Relaxed crystal structures

NaAlSn2S6 (I-42d), relaxed in r2SCAN:
{"group": "I-42d", "cell": {"a": 6.214, "c": 28.203}, "sites": [["Al", "4a", 0, 0, 0], ["Na", "4b", 0, 0, 0.5], ["Sn", "8c", 0, 0, 0.3324], ["S", "16e", 0.2294, 0.2085, 0.042], ["S", "8d", 0.7243, 0.25, 0.125]]}

SnS2 (I-42d), relaxed in r2SCAN:
{"group": "I-42d", "cell": {"a": 5.923, "c": 9.9}, "sites": [["Sn", "4a", 0, 0, 0], ["S", "8d", 0.2439, 0.25, 0.125]]}

NaSn2BS6 (I-42d), relaxed in r2SCAN:
{"group": "I-42d", "cell": {"a": 5.939, "c": 27.547}, "sites": [["B", "4a", 0, 0, 0], ["Na", "4b", 0, 0, 0.5], ["Sn", "8c", 0, 0, 0.3272], ["S", "16e", 0.1934, 0.2001, 0.0369], ["S", "8d", 0.7284, 0.25, 0.125]]}

NaAlSn2S6 (Fdd2), relaxed in r2SCAN:
{"group": "Fdd2", "cell": {"a": 25.759, "b": 9.2, "c": 9.098}, "sites": [["Al", "8a", 0, 0, 0], ["Na", "8a", 0, 0, 0.4], ["Sn", "16b", 0.3318, 0.0158, -0.0243], ["S", "16b", 0.0742, -0.024, 0.1303], ["S", "16b", 0.4139, 0.0018, 0.1072], ["S", "16b", 0.254, 0.0441, 0.1178]]}

NaGaSn2S6 (I-42d), relaxed in r2SCAN:
{"group": "I-42d", "cell": {"a": 6.207, "c": 28.34}, "sites": [["Ga", "4a", 0, 0, 0], ["Na", "4b", 0, 0, 0.5], ["Sn", "8c", 0, 0, 0.3326], ["S", "16e", 0.2292, 0.2111, 0.0429], ["S", "8d", 0.725, 0.25, 0.125]]}

NaLiSnS3 (Cc), relaxed in r2SCAN:
{"group": "Cc", "cell": {"a": 6.667, "b": 13.304, "c": 6.5, "beta": 91.54}, "sites": [["Sn", "4a", 0, 0.0847, 0], ["Na", "4a", -0.0202, 0.3975, -0.0337], ["Li", "4a", -0.0114, 0.7501, -0.0316], ["S", "4a", 0.3475, 0.0907, 0.0564], ["S", "4a", 0.8812, 0.9221, 0.1375], ["S", "4a", 0.8225, 0.2219, 0.1358]]}

Na2Li2Sn3S8 (P-4), relaxed in r2SCAN:
{"group": "P-4", "cell": {"a": 6.389, "c": 9.144}, "sites": [["Li", "1a", 0, 0, 0], ["Li", "1c", 0.5, 0.5, 0], ["Na", "2g", 0, 0.5, 0.209], ["Sn", "2g", 0, 0.5, 0.7591], ["Sn", "1d", 0.5, 0.5, 0.5], ["S", "4h", 0.2784, 0.2156, 0.1025], ["S", "4h", 0.7209, 0.2357, 0.3895]]}

Li2SnS3 (C2/m), relaxed in r2SCAN:
{"group": "C2/m", "cell": {"a": 6.426, "b": 11.123, "c": 6.497, "beta": 109.19}, "sites": [["Sn", "4g", 0, 0.1665, 0], ["Li", "2b", 0, 0.5, 0], ["Li", "2c", 0, 0, 0.5], ["Li", "4h", 0, 0.6712, 0.5], ["S", "4i", 0.2296, 0, 0.2422], ["S", "8j", 0.2534, 0.3256, 0.2387]]}

NaLiSn2S5 (Ama2), relaxed in r2SCAN:
{"group": "Ama2", "cell": {"a": 7.601, "b": 18.788, "c": 6.461}, "sites": [["Na", "4b", 0.25, 0.2131, 0], ["Li", "4b", 0.25, 0.2805, 0.4987], ["Sn", "8c", 0.0017, 0.3968, 0.007], ["S", "4a", 0, 0, 0.2847], ["S", "4b", 0.25, 0.0952, 0.7425], ["S", "4b", 0.25, 0.3955, 0.2513], ["S", "8c", 0.0006, 0.2952, 0.7964]]}

NaLiSn2S5 (C2221), relaxed in r2SCAN:
{"group": "C222_1", "cell": {"a": 23.109, "b": 6.251, "c": 6.469}, "sites": [["Li", "4a", 0.7483, 0, 0], ["Na", "4a", 0.3336, 0, 0], ["Sn", "4a", 0.1539, 0, 0], ["Sn", "4a", 0.5485, 0, 0], ["S", "8c", 0.7912, 0.2147, 0.2769], ["S", "8c", 0.9052, 0.2382, 0.7191], ["S", "4b", 0, 0.275, 0.25]]}
